Relaxed surfaces of SrBa3Os2Al2O12 (Pn-3m)

Miller indices refer to the conventional cell with roughly a = 7.8 Å. A slab's termination, or an adsorbate's site, needn't be the most stable one. Unless it was free, the lattice is the bulk crystal's, which may come from another functional.

A (110) slab (8 Al, 12 Ba, 48 O, 8 Os and 4 Sr atoms), relaxed in r2SCAN with the first 32 atoms held:
80
Lattice="7.8686 0 0 0 11.1143 0 0 0 26.9445" pbc="T T F"
O 5.885 5.543 12.04
O 1.984 11.101 12.04
Ba 1.967 2.765 12.069
Ba 5.901 2.765 12.069
Os 0 5.544 12.069
O 1.984 5.544 12.098
Al 3.934 5.544 12.069
Ba 1.967 8.322 12.069
Ba 5.901 8.322 12.069
Os 0 11.101 12.069
Al 3.934 11.101 12.069
O 5.885 11.101 12.098
O 3.954 1.343 13.457
O 7.849 1.373 13.487
O 0.02 4.154 13.485
O 3.914 4.177 13.461
O 0.02 6.93 13.487
O 3.914 6.9 13.457
O 3.955 9.734 13.461
O 7.848 9.711 13.485
O 5.918 2.729 14.847
Al 0 2.758 14.847
O 1.951 2.787 14.848
Os 3.934 2.758 14.847
Sr 1.967 5.537 14.847
Ba 5.901 5.537 14.847
Al 0 8.315 14.847
O 1.951 8.286 14.847
Os 3.934 8.315 14.847
O 5.918 8.344 14.848
Ba 1.967 11.094 14.847
Sr 5.901 11.094 14.847
O 3.867 1.381 7.995
O 4.004 4.162 7.998
O 4.002 6.938 7.995
O 3.864 9.719 7.998
O 1.762 2.751 9.143
O 6.107 2.789 9.144
Ba 2.079 5.547 9.093
O 1.762 8.347 9.144
O 6.107 8.308 9.143
Ba 5.789 11.104 9.093
Os 3.937 2.77 9.159
Os 3.932 8.327 9.159
Sr 5.668 5.55 9.334
Sr 2.201 11.107 9.333
Al 0.001 2.767 9.613
Al -0.001 8.325 9.613
O 0.02 1.306 10.58
O 7.85 4.226 10.583
O 7.849 6.864 10.58
O 0.019 9.783 10.583
O 3.928 1.334 10.691
O 3.941 4.201 10.692
O 3.94 6.891 10.691
O 3.927 9.758 10.691
O 7.837 1.393 16.214
O 0.032 4.116 16.213
O 0.032 6.951 16.214
O 7.836 9.674 16.213
O 3.975 1.408 16.281
O 3.894 4.102 16.281
O 3.893 6.965 16.281
O 3.975 9.66 16.281
Al 3.915 5.534 17.271
Al 3.954 11.091 17.272
Os 0.046 5.531 17.735
O 2.154 5.531 17.731
O 5.715 11.088 17.731
Os 7.822 11.089 17.735
Ba 1.842 2.728 17.791
Ba 6.027 2.777 17.789
O 5.646 5.532 17.783
Ba 1.841 8.334 17.789
Ba 6.027 8.285 17.791
O 2.222 11.089 17.783
O 0.019 4.17 18.948
O 7.85 9.727 18.948
O 7.85 1.333 18.951
O 0.019 6.89 18.951

A (100) slab (8 Al, 12 Ba, 48 O, 8 Os and 4 Sr atoms, net moment 0.1 μB), relaxed in r2SCAN with the first 28 atoms held:
80
Lattice="7.8686 0 0 0 7.8686 0 0 0 31.4988" pbc="T T F"
Ba 1.967 1.967 13.787
Ba 5.901 1.967 13.787
O 3.954 3.954 13.766
O 7.849 3.954 13.808
Ba 1.967 5.901 13.787
Sr 5.901 5.901 13.787
O 3.954 7.849 13.808
O 7.849 7.849 13.766
Os 0 0 15.749
Al 3.934 0 15.749
Al 0 3.934 15.749
Os 3.934 3.934 15.749
O 5.918 3.955 15.729
O 3.955 5.918 15.729
O 7.848 5.885 15.729
O 5.885 7.848 15.729
O 1.984 0.02 15.77
O 0.02 1.984 15.77
O 3.914 1.951 15.77
O 1.951 3.914 15.77
O 0.02 0.02 17.733
O 3.914 0.02 17.69
Sr 1.967 1.967 17.712
Ba 5.901 1.967 17.712
O 0.02 3.914 17.69
O 3.914 3.914 17.733
Ba 1.967 5.901 17.712
Ba 5.901 5.901 17.712
O 2.85 3.573 6.171
O 4.906 1.406 7.369
Os 3.756 2.876 7.448
O 2.359 1.179 7.79
O 3.944 6.335 7.916
Al 3.742 0.135 7.994
O 3.658 3.605 9.112
Ba 1.914 5.891 9.579
Ba 5.865 5.889 9.592
Ba 6.122 1.896 9.787
O 3.962 0.212 9.855
O 0.03 3.923 9.871
Sr 1.839 1.884 10.031
O 7.847 7.828 9.951
O 2.027 3.944 11.736
O 5.831 3.954 11.714
O 3.949 5.85 11.662
Os 3.944 0.011 11.803
O 0.004 1.966 11.833
O 3.927 2.031 11.793
Os 7.863 3.956 11.793
O 5.895 7.833 11.843
Al 7.849 7.791 11.762
O 1.974 7.855 11.798
O 7.825 5.897 11.871
Al 3.936 3.942 11.974
Al 0.002 0.007 19.525
O 3.891 1.963 19.628
Os 3.928 0.022 19.705
Os 0.01 3.946 19.695
O 1.961 3.899 19.655
Al 3.915 3.857 19.737
O 5.908 3.921 19.701
O 3.938 5.9 19.665
O 7.861 5.965 19.706
O 1.897 0.02 19.785
O 5.961 0.01 19.762
O 0.014 1.916 19.837
O 3.912 3.894 21.548
Sr 5.774 5.818 21.468
O 0.028 4.147 21.644
O 3.965 7.858 21.628
Ba 2.188 5.83 21.712
Ba 1.931 1.955 21.906
Ba 5.849 1.957 21.92
O 7.593 7.539 22.387
Al 7.676 4.069 23.505
O 0.01 2.4 23.583
O 6.293 5.113 23.709
O 0.972 5.341 24.129
Os 7.691 6.81 24.051
O 6.784 7.508 25.328

A (100) slab (8 Al, 12 Ba, 48 O, 8 Os and 4 Sr atoms, net moment 4.1 μB), relaxed in r2SCAN with the first 28 atoms held:
80
Lattice="7.8686 0 0 0 7.8686 0 0 0 31.4988" pbc="T T F"
Ba 1.967 1.967 13.787
Ba 5.901 1.967 13.787
O 3.954 3.954 13.766
O 7.849 3.954 13.808
Ba 1.967 5.901 13.787
Sr 5.901 5.901 13.787
O 3.954 7.849 13.808
O 7.849 7.849 13.766
Os 0 0 15.749
Al 3.934 0 15.749
Al 0 3.934 15.749
Os 3.934 3.934 15.749
O 5.918 3.955 15.729
O 3.955 5.918 15.729
O 7.848 5.885 15.729
O 5.885 7.848 15.729
O 1.984 0.02 15.77
O 0.02 1.984 15.77
O 3.914 1.951 15.77
O 1.951 3.914 15.77
O 0.02 0.02 17.733
O 3.914 0.02 17.69
Sr 1.967 1.967 17.712
Ba 5.901 1.967 17.712
O 0.02 3.914 17.69
O 3.914 3.914 17.733
Ba 1.967 5.901 17.712
Ba 5.901 5.901 17.712
O 3.458 3.82 6.066
Os 3.657 2.868 7.433
O 4.927 1.385 7.462
O 2.515 1.298 7.723
O 3.915 6.302 7.934
Al 3.814 0.108 8.001
O 3.739 3.571 9.13
Ba 1.935 5.869 9.622
Ba 5.882 5.891 9.621
Ba 6.085 1.93 9.757
O 3.913 0.205 9.857
O 0.031 3.923 9.87
O 0.01 7.84 9.934
Sr 1.84 1.899 10.031
O 2.028 3.937 11.732
O 5.833 3.962 11.722
O 3.946 5.848 11.666
Al 7.848 7.804 11.748
Os 3.939 0.013 11.806
O 0.007 1.967 11.831
O 3.926 2.028 11.796
Os 7.86 3.954 11.795
O 5.895 7.832 11.822
O 1.971 7.863 11.811
O 7.827 5.9 11.863
Al 3.938 3.938 11.973
Al 0.004 0.004 19.526
O 3.892 1.966 19.636
Os 3.926 0.02 19.704
Os 0.004 3.947 19.693
O 1.961 3.898 19.677
O 5.906 3.928 19.688
O 3.941 5.901 19.668
O 7.861 5.962 19.702
O 1.898 0.027 19.777
O 5.962 0.003 19.767
O 0.012 1.914 19.833
Al 3.914 3.869 19.751
Sr 5.774 5.833 21.468
O 3.944 3.906 21.565
O 7.847 4.139 21.642
O 3.965 7.857 21.629
Ba 2.151 5.864 21.742
Ba 5.869 1.934 21.877
Ba 1.948 1.957 21.878
O 7.673 7.506 22.368
Al 7.748 4.042 23.498
O 7.85 2.368 23.565
O 6.45 5.232 23.776
O 0.993 5.319 24.037
Os 7.591 6.803 24.066
O 7.392 7.755 25.433

A (110) slab (8 Al, 12 Ba, 48 O, 8 Os and 4 Sr atoms, net moment 1.3 μB), relaxed in r2SCAN with the first 40 atoms held:
80
Lattice="7.8686 0 0 0 11.1143 0 0 0 25.5551" pbc="T T F"
O 5.918 2.729 10.707
Al 0 2.758 10.708
O 1.951 2.787 10.708
Os 3.934 2.758 10.708
Sr 1.967 5.537 10.708
Ba 5.901 5.537 10.708
Al 0 8.315 10.708
O 1.951 8.286 10.707
Os 3.934 8.315 10.708
O 5.918 8.344 10.708
Ba 1.967 11.094 10.708
Sr 5.901 11.094 10.708
O 3.955 1.339 12.094
O 7.848 1.363 12.071
O 0.02 4.143 12.068
O 3.914 4.173 12.098
O 0.02 6.92 12.071
O 3.914 6.896 12.094
O 3.954 9.73 12.098
O 7.849 9.7 12.068
Ba 1.967 2.751 13.486
Ba 5.901 2.751 13.486
Os 0 5.53 13.486
O 1.984 5.53 13.457
Al 3.934 5.53 13.486
O 5.885 5.53 13.515
Ba 1.967 8.309 13.486
Ba 5.901 8.309 13.486
Os 0 11.087 13.486
O 1.984 11.087 13.515
Al 3.934 11.087 13.486
O 5.885 11.087 13.457
O 3.914 1.33 14.875
O 0.02 1.36 14.905
O 7.848 4.14 14.902
O 3.955 4.164 14.879
O 3.954 6.887 14.875
O 7.849 6.917 14.905
O 0.02 9.697 14.902
O 3.914 9.721 14.879
O 5.625 5.53 7.008
O 2.243 11.087 7.006
O 2.68 5.535 7.134
O 5.187 11.092 7.133
Ba 5.944 2.339 7.774
Ba 1.924 3.174 7.778
Ba 1.923 7.897 7.775
Ba 5.942 8.731 7.777
Al 4.12 5.536 8.054
Os 7.143 5.536 8.076
Os 0.726 11.094 8.074
Al 3.747 11.093 8.054
O 3.86 1.394 9.113
O 4.008 4.123 9.118
O 4.007 6.951 9.115
O 3.86 9.68 9.117
O 7.733 1.347 9.258
O 0.141 4.177 9.262
O 0.138 6.903 9.261
O 7.729 9.733 9.257
O 5.794 2.613 16.154
O 2.124 2.757 16.154
O 2.124 8.3 16.16
O 5.793 8.445 16.156
Al 7.71 2.613 16.289
Os 3.938 2.655 16.314
Os 3.938 8.405 16.318
Al 7.709 8.452 16.294
Sr 5.854 5.524 16.399
Ba 1.945 5.526 16.649
Sr 1.76 11.092 16.572
O 7.723 4.09 17.292
O 7.72 6.962 17.279
O 3.847 1.371 17.534
O 4.059 3.996 17.49
O 4.058 7.057 17.482
O 3.849 9.686 17.537
O 0.119 1.464 17.568
O 0.114 9.609 17.565
Ba 6.152 11.098 18.106

A (210) slab (12 Al, 18 Ba, 72 O, 12 Os and 6 Sr atoms, net moment 2.4 μB), relaxed in r2SCAN with the first 60 atoms held:
120
Lattice="7.8686 0 0 0 17.5862 0 0 0 28.9871" pbc="T T F"
O 3.955 -0.002 12.329
Ba 1.967 4.371 12.318
Ba 5.901 4.371 12.318
O 3.955 8.743 12.307
O 7.848 8.773 12.292
Sr 1.967 13.164 12.318
Ba 5.901 13.164 12.318
O 7.848 17.555 12.344
O 3.954 2.583 13.186
O 7.849 2.602 13.224
Os 0 7.007 13.196
O 1.984 6.998 13.224
Al 3.934 7.007 13.196
O 5.885 7.016 13.168
O 0.02 11.412 13.168
O 3.914 11.431 13.206
Al 0 15.8 13.196
O 1.951 15.772 13.187
Os 3.934 15.8 13.196
O 5.918 15.828 13.206
O 0.02 14.045 14.048
Ba 1.967 0.85 14.074
Sr 5.901 0.85 14.074
O 0.02 5.241 14.1
O 3.914 5.271 14.085
Ba 1.967 9.643 14.074
Ba 5.901 9.643 14.074
O 3.914 14.016 14.063
O 5.918 3.459 14.943
O 3.914 7.855 14.942
O 1.984 12.288 14.924
O 7.849 16.684 14.924
Al 0 3.486 14.952
O 1.951 3.514 14.962
Os 3.934 3.486 14.952
O 0.02 7.875 14.98
Os 0 12.279 14.952
Al 3.934 12.279 14.952
O 5.885 12.27 14.98
O 3.954 16.703 14.962
O 3.955 1.702 15.819
O 7.848 1.732 15.804
Sr 1.967 6.123 15.83
Ba 5.901 6.123 15.83
O 3.955 10.543 15.841
Ba 1.967 14.916 15.83
Ba 5.901 14.916 15.83
O 7.848 10.513 15.856
O 0.02 4.371 16.68
O 3.914 4.39 16.718
O 1.951 8.731 16.699
Al 0 8.759 16.708
Os 3.934 8.759 16.708
O 5.918 8.786 16.718
O 3.954 13.128 16.698
O 7.849 13.147 16.736
O 1.984 17.543 16.736
Os 0 17.552 16.708
Al 3.934 17.552 16.708
O 5.885 17.561 16.68
O 0.006 12.9 8.004
Ba 1.851 11.249 8.843
Ba 6.008 11.247 8.844
O 0.002 15.648 8.784
Os 0.023 13.975 9.529
O 2.149 13.976 9.548
O 5.674 13.98 9.525
O 3.975 9.558 9.696
O 7.836 9.631 9.69
O 7.856 0.853 9.759
Al 3.919 13.87 9.999
Ba 1.819 16.698 10.413
Ba 6.05 16.673 10.415
O 3.891 12.192 10.462
O 0 3.463 10.639
Ba 1.985 7.76 10.57
O 0.047 12.198 10.6
Sr 5.894 7.886 10.792
O 2.21 1.773 11.263
O 5.709 1.757 11.309
Os 7.846 1.793 11.32
O 7.826 6.242 11.434
Al 0.009 10.459 11.381
O 1.964 10.482 11.407
Os 3.93 10.45 11.435
O 5.905 10.49 11.415
O 0.029 14.936 11.423
O 3.895 14.963 11.372
O 3.96 6.225 11.493
Al 3.947 1.616 11.742
Ba 1.961 2.666 17.514
O 3.911 6.957 17.509
Sr 5.625 11.397 17.571
O 3.917 15.987 17.642
Ba 5.854 2.627 17.736
O 0.018 7.102 17.651
O 0.01 15.875 17.729
Ba 2.121 11.361 17.805
Al 7.852 14.175 18.173
Os 0.011 5.301 18.335
Al 3.881 5.341 18.269
O 3.974 9.695 18.305
O 1.979 5.299 18.382
O 5.937 5.3 18.447
O 0.077 0.854 18.451
O 6.09 14.038 18.601
O 1.735 14.071 18.633
Os 3.981 14.095 18.635
O 3.826 1.069 18.812
Sr 2.097 16.706 19.227
O 0.071 3.545 19.281
O 4.017 3.75 19.341
O 4.01 12.407 19.299
Ba 5.809 16.873 19.685
Al 0.109 1.926 20.007
O 3.859 15.137 20.148
O 1.788 1.417 20.417
Os 3.453 2.321 20.385
O 6.62 1.293 20.753
O 3.849 2.583 21.989

A (111) slab (12 Al, 18 Ba, 72 O, 12 Os and 6 Sr atoms, net moment 1.2 μB), relaxed in r2SCAN with the first 44 atoms held:
120
Lattice="11.1143 0 0 5.5436 9.6331 0 0 0 29.4177" pbc="T T F"
Al 0.014 0.008 12.439
Al 5.571 0.008 12.439
Al 2.785 4.824 12.439
Al 8.343 4.824 12.439
O 5.571 1.618 13.541
O 4.181 4.022 13.541
O 6.958 4.024 13.539
Ba 2.792 1.615 13.574
Ba 8.349 1.615 13.574
O 11.128 1.584 13.588
O 9.738 4.055 13.564
O 12.515 4.056 13.562
Ba 5.564 6.431 13.574
O 8.372 6.418 13.564
Sr 11.121 6.431 13.574
O 13.871 6.418 13.565
O 9.758 8.824 13.562
O 12.481 8.821 13.565
O 6.923 8.854 13.588
O 15.315 8.856 13.585
Os 5.571 3.222 14.709
Os 11.128 3.222 14.709
Os 8.343 8.038 14.709
Os 13.9 8.038 14.709
Sr 0.02 0.012 15.844
Ba 5.578 0.012 15.844
Ba 2.792 4.828 15.844
Ba 8.349 4.828 15.844
O 11.128 4.859 15.829
O 9.762 7.222 15.829
O 12.485 7.22 15.833
O 2.77 0.025 15.853
O 8.385 0.026 15.853
O 1.403 2.388 15.853
O 4.184 2.42 15.879
O 6.961 2.422 15.877
O 9.741 2.387 15.856
O 5.571 4.825 15.877
O 4.204 7.255 15.853
O 6.927 7.252 15.856
Al 2.799 1.619 16.978
Al 8.356 1.619 16.978
Al 5.571 6.435 16.978
Al 11.128 6.435 16.978
Al 5.546 3.215 8.308
Al 8.28 8.041 8.57
O 6.875 7.189 8.84
O 2.718 0.046 8.865
O 4.153 2.4 8.944
Ba 13.747 4.893 8.852
O 9.713 7.234 8.897
Ba 8.45 4.717 9.004
Ba 11.247 9.583 9.001
O 8.343 0.093 9.128
O 1.43 2.354 9.08
O 6.896 2.433 9.09
O 9.649 2.363 9.12
O 5.52 4.777 9.054
O 11.086 4.908 9.116
O 4.232 7.202 9.07
O 12.413 7.207 9.109
Sr 10.962 0.096 9.155
Os 2.768 1.648 10.132
Os 5.509 6.411 10.139
Os 8.347 1.605 10.175
Os 11.134 6.416 10.18
Ba 11.13 3.219 11.24
Ba 13.896 8.023 11.239
O 1.387 0.766 11.278
O 4.244 0.796 11.277
O 6.911 0.821 11.339
O 9.777 0.788 11.319
O 2.849 3.242 11.278
O 8.309 3.249 11.335
O 4.168 5.581 11.309
O 6.995 5.582 11.292
O 5.594 8.07 11.262
O 11.091 8.061 11.349
Sr 5.576 3.217 11.42
O 9.69 5.634 11.351
O 12.504 5.624 11.35
Ba 8.343 8.029 11.468
Ba 11.114 3.233 17.943
Ba 13.891 8.057 17.943
O 7.021 0.839 18.092
O 9.718 0.834 18.109
O 1.393 0.851 18.124
O 4.173 0.863 18.101
O 2.785 3.207 18.147
O 8.358 3.169 18.094
O 6.913 5.627 18.102
O 9.804 5.644 18.085
O 4.199 5.659 18.143
O 5.532 8.05 18.127
O 11.147 7.982 18.086
Sr 5.595 3.213 18.216
O 12.471 5.661 18.173
Ba 8.335 8.048 18.189
Os 5.549 0.028 19.242
Os 8.323 4.851 19.242
Os 0.052 0.006 19.28
Os 2.858 4.803 19.291
Sr 10.913 6.563 20.186
O 5.589 1.566 20.296
O 4.18 4.04 20.319
O 7.014 4.048 20.3
O 8.399 6.37 20.318
O 9.818 8.836 20.322
Ba 8.169 1.731 20.399
O 6.88 8.898 20.375
O 9.764 4.106 20.525
O 12.461 8.79 20.524
Ba 2.999 1.515 20.555
O 11.127 1.605 20.553
O 12.601 4.057 20.592
Ba 5.769 6.33 20.558
O 13.938 6.366 20.586
O 15.308 8.878 20.56
Al 11.165 3.252 20.834
Al 13.905 8.012 20.834

A (111) slab (12 Al, 18 Ba, 72 O, 12 Os and 6 Sr atoms, net moment 0.7 μB), relaxed in r2SCAN with the first 44 atoms held:
120
Lattice="11.1143 0 0 5.5436 9.6331 0 0 0 29.4177" pbc="T T F"
Al 0.014 0.008 12.439
Al 5.571 0.008 12.439
Al 2.785 4.824 12.439
Al 8.343 4.824 12.439
O 5.571 1.618 13.541
O 4.181 4.022 13.541
O 6.958 4.024 13.539
Ba 2.792 1.615 13.574
Ba 8.349 1.615 13.574
O 11.128 1.584 13.588
O 9.738 4.055 13.564
O 12.515 4.056 13.562
Ba 5.564 6.431 13.574
O 8.372 6.418 13.564
Sr 11.121 6.431 13.574
O 13.871 6.418 13.565
O 9.758 8.824 13.562
O 12.481 8.821 13.565
O 6.923 8.854 13.588
O 15.315 8.856 13.585
Os 5.571 3.222 14.709
Os 11.128 3.222 14.709
Os 8.343 8.038 14.709
Os 13.9 8.038 14.709
Sr 0.02 0.012 15.844
Ba 5.578 0.012 15.844
Ba 2.792 4.828 15.844
Ba 8.349 4.828 15.844
O 11.128 4.859 15.829
O 9.762 7.222 15.829
O 12.485 7.22 15.833
O 2.77 0.025 15.853
O 8.385 0.026 15.853
O 1.403 2.388 15.853
O 4.184 2.42 15.879
O 6.961 2.422 15.877
O 9.741 2.387 15.856
O 5.571 4.825 15.877
O 4.204 7.255 15.853
O 6.927 7.252 15.856
Al 2.799 1.619 16.978
Al 8.356 1.619 16.978
Al 5.571 6.435 16.978
Al 11.128 6.435 16.978
Al 5.558 3.226 8.355
Al 8.3 8.062 8.574
O 2.778 0.072 8.847
Ba 13.745 4.903 8.858
O 9.719 7.231 8.899
O 6.875 7.251 8.858
O 4.188 2.443 9.025
O 6.936 2.425 9.02
Ba 8.482 4.71 9.003
O 5.58 4.827 8.976
Ba 11.282 9.576 9.004
O 8.372 0.085 9.12
Sr 10.954 0.112 9.136
O 1.454 2.359 9.065
O 9.679 2.361 9.117
O 11.104 4.908 9.113
O 4.237 7.201 9.069
O 12.423 7.207 9.107
Os 2.771 1.647 10.139
Os 5.517 6.424 10.136
Os 8.361 1.605 10.177
Os 11.139 6.418 10.183
Ba 11.129 3.222 11.234
Ba 13.894 8.03 11.234
O 1.383 0.757 11.264
O 4.234 0.793 11.295
O 6.898 0.825 11.333
O 9.775 0.789 11.329
O 2.831 3.236 11.298
O 8.299 3.264 11.332
O 4.181 5.557 11.284
O 6.991 5.592 11.289
O 5.585 8.062 11.269
Sr 5.58 3.203 11.439
O 9.693 5.635 11.355
O 12.512 5.628 11.354
O 11.092 8.062 11.354
Ba 8.35 8.028 11.468
Ba 11.114 3.233 17.943
Ba 13.891 8.056 17.943
O 7.02 0.839 18.094
O 9.718 0.834 18.112
O 1.393 0.851 18.125
O 4.172 0.863 18.103
O 2.786 3.207 18.148
O 8.358 3.17 18.096
O 6.913 5.627 18.103
O 9.803 5.644 18.087
O 4.199 5.659 18.144
O 5.532 8.05 18.128
O 11.147 7.983 18.087
Sr 5.593 3.214 18.213
O 12.471 5.662 18.174
Ba 8.335 8.048 18.188
Os 5.549 0.029 19.243
Os 8.322 4.85 19.243
Os 0.053 0.005 19.281
Os 2.858 4.803 19.291
Sr 10.915 6.562 20.186
O 5.59 1.565 20.296
O 4.18 4.04 20.319
O 7.014 4.046 20.3
O 8.399 6.368 20.318
O 9.819 8.837 20.322
Ba 8.171 1.73 20.4
O 6.881 8.898 20.376
O 9.764 4.105 20.525
O 12.461 8.79 20.525
Ba 2.998 1.517 20.555
O 11.128 1.605 20.555
O 12.599 4.059 20.591
Ba 5.767 6.329 20.557
O 13.936 6.366 20.587
O 15.308 8.876 20.561
Al 11.164 3.252 20.835
Al 13.905 8.012 20.835

A (310) slab (20 Al, 30 Ba, 120 O, 20 Os and 10 Sr atoms, net moment 2.1 μB), relaxed in r2SCAN with the first 112 atoms held:
200
Lattice="7.8686 0 0 0 24.8767 0 0 0 30.7483" pbc="T T F"
O 5.885 2.49 12.245
O 1.984 14.928 12.245
Os 0 2.477 12.271
O 1.984 2.464 12.298
Al 3.934 2.477 12.271
Sr 1.967 8.696 12.271
Ba 5.901 8.696 12.271
Os 0 14.915 12.271
Al 3.934 14.915 12.271
O 5.885 14.902 12.298
Ba 1.967 21.134 12.271
Sr 5.901 21.134 12.271
O 0.02 0.601 12.917
O 3.914 0.632 12.907
O 0.02 6.841 12.866
O 3.914 6.855 12.906
O 7.848 13.039 12.917
O 3.955 13.071 12.907
O 3.954 19.293 12.906
O 7.849 19.28 12.866
Ba 1.967 4.963 13.513
Ba 5.901 4.963 13.513
Al 0 11.182 13.513
O 1.951 11.156 13.5
Os 3.934 11.182 13.513
O 5.918 11.208 13.526
Ba 1.967 17.401 13.513
Ba 5.901 17.401 13.513
Al 0 23.62 13.513
O 1.951 23.646 13.526
Os 3.934 23.62 13.513
O 5.918 23.594 13.5
O 3.914 3.07 14.12
O 0.02 9.324 14.109
O 3.914 9.293 14.119
O 3.954 15.509 14.12
O 3.955 21.731 14.119
O 7.848 21.763 14.109
O 0.02 3.084 14.16
O 7.849 15.522 14.16
O 1.984 7.461 14.728
O 5.885 19.9 14.728
Sr 1.967 1.229 14.754
Ba 5.901 1.229 14.754
Os 0 7.448 14.754
Al 3.934 7.448 14.754
O 5.885 7.436 14.78
Ba 1.967 13.668 14.754
Sr 5.901 13.668 14.754
Os 0 19.887 14.754
O 1.984 19.874 14.78
Al 3.934 19.887 14.754
O 7.849 11.813 15.348
O 0.02 24.251 15.348
O 3.955 5.604 15.389
O 7.848 5.573 15.4
O 3.954 11.827 15.389
O 0.02 18.011 15.4
O 3.914 18.042 15.389
O 3.914 24.265 15.389
Al 0 3.715 15.996
O 1.951 3.689 15.982
Os 3.934 3.715 15.996
O 5.918 3.741 16.009
Ba 1.967 9.934 15.996
Ba 5.901 9.934 15.996
O 5.918 16.127 15.982
Al 0 16.153 15.996
O 1.951 16.179 16.009
Os 3.934 16.153 15.996
Ba 1.967 22.373 15.996
Ba 5.901 22.373 15.996
O 3.914 1.826 16.602
O 0.02 1.858 16.591
O 3.954 8.042 16.602
O 7.849 8.055 16.643
O 3.955 14.264 16.602
O 7.848 14.296 16.591
O 0.02 20.494 16.643
O 3.914 20.48 16.602
Ba 1.967 6.201 17.237
Sr 5.901 6.201 17.237
Os 0 12.42 17.237
Al 3.934 12.42 17.237
O 5.885 12.433 17.211
Sr 1.967 18.639 17.237
Ba 5.901 18.639 17.237
Os 0 24.858 17.237
O 1.984 24.871 17.211
Al 3.934 24.858 17.237
O 1.984 12.407 17.263
O 5.885 24.846 17.263
O 7.849 4.346 17.831
O 0.02 16.785 17.831
O 3.954 4.36 17.872
O 0.02 10.544 17.883
O 3.914 10.576 17.872
O 3.914 16.798 17.872
O 3.955 23.014 17.872
O 7.848 22.983 17.883
Ba 1.967 2.468 18.478
Ba 5.901 2.468 18.478
Al 0 8.687 18.478
O 1.951 8.713 18.492
Os 3.934 8.687 18.478
O 5.918 8.661 18.465
Ba 1.967 14.906 18.478
Ba 5.901 14.906 18.478
Al 0 21.125 18.478
O 1.951 21.099 18.465
Os 3.934 21.125 18.478
O 5.918 21.151 18.492
O 7.866 21.504 7.977
Ba 1.852 19.751 8.575
Ba 6.03 19.758 8.572
O 0.006 24.118 9.129
O 3.889 17.908 9.186
O 0.035 18.004 9.179
O 4 5.315 9.278
O 2.201 22.342 9.625
O 5.713 22.33 9.644
Os 7.851 22.365 9.643
Ba 2.086 3.647 9.807
Ba 5.885 16.055 9.798
Sr 1.98 16.145 10.028
Sr 5.755 3.711 10.067
Al 3.95 22.156 10.078
O 3.972 20.421 10.285
O 3.952 1.97 10.449
O 7.828 1.982 10.409
O 0.038 14.33 10.398
O 7.826 20.424 10.429
O 3.866 7.996 10.482
O 3.904 14.399 10.458
O 6.145 6.229 10.808
O 1.722 6.277 10.808
Ba 1.911 0.036 10.901
Ba 5.951 0.054 10.872
Os 3.924 6.271 10.856
Ba 1.963 12.379 11.048
O 1.964 18.602 11.012
Os 3.939 18.569 11.023
O 5.904 18.606 10.997
Al 7.86 18.607 10.976
Ba 5.912 12.375 11.08
Al 0.006 6.059 11.283
O 7.862 4.323 11.551
O 0.009 16.788 11.621
O 3.973 23.008 11.611
O 7.841 23.001 11.643
O 3.939 4.351 11.707
O 0.026 10.588 11.725
O 3.913 10.622 11.674
O 3.925 16.761 11.693
O 3.96 6.778 19.031
O 3.959 0.619 19.075
O 7.843 0.597 19.102
O 7.856 6.876 19.149
O 0.057 13.013 19.093
O 0.026 19.348 19.143
O 3.853 13.075 19.316
O 3.923 19.254 19.266
Al 3.937 17.37 19.545
Os 0.003 4.979 19.619
Al 3.975 5.014 19.556
Sr 2.12 11.126 19.56
O 1.948 4.995 19.722
O 5.908 5 19.668
O 2.057 17.462 19.741
Sr 5.932 23.667 19.705
Os 0.029 17.407 19.819
O 5.84 17.477 19.764
Ba 1.925 23.645 19.793
Ba 5.79 11.223 20.038
O 3.863 9.467 20.184
O 0.001 3.118 20.315
O 0.06 15.507 20.33
O 4.066 15.61 20.313
O 4.005 21.779 20.336
O 3.936 3.229 20.373
O 7.8 21.84 20.433
Al 7.849 1.302 20.791
Os 3.951 1.358 20.819
Al 0.092 13.792 20.786
O 1.966 1.296 20.939
O 5.92 1.317 20.916
O 1.824 13.254 21.048
Ba 5.983 19.884 21.045
Os 3.529 14.036 21.147
Ba 1.889 19.954 21.104
O 4.02 24.411 21.449
O 6.679 12.981 21.489
O 0.028 18.149 21.514
O 7.795 24.355 21.529
Al 3.956 22.743 21.915
O 2.267 22.356 22.244
O 5.72 22.404 22.231
Os 7.719 22.606 22.319
O 3.958 14.037 22.763
O 0.096 21.722 23.733
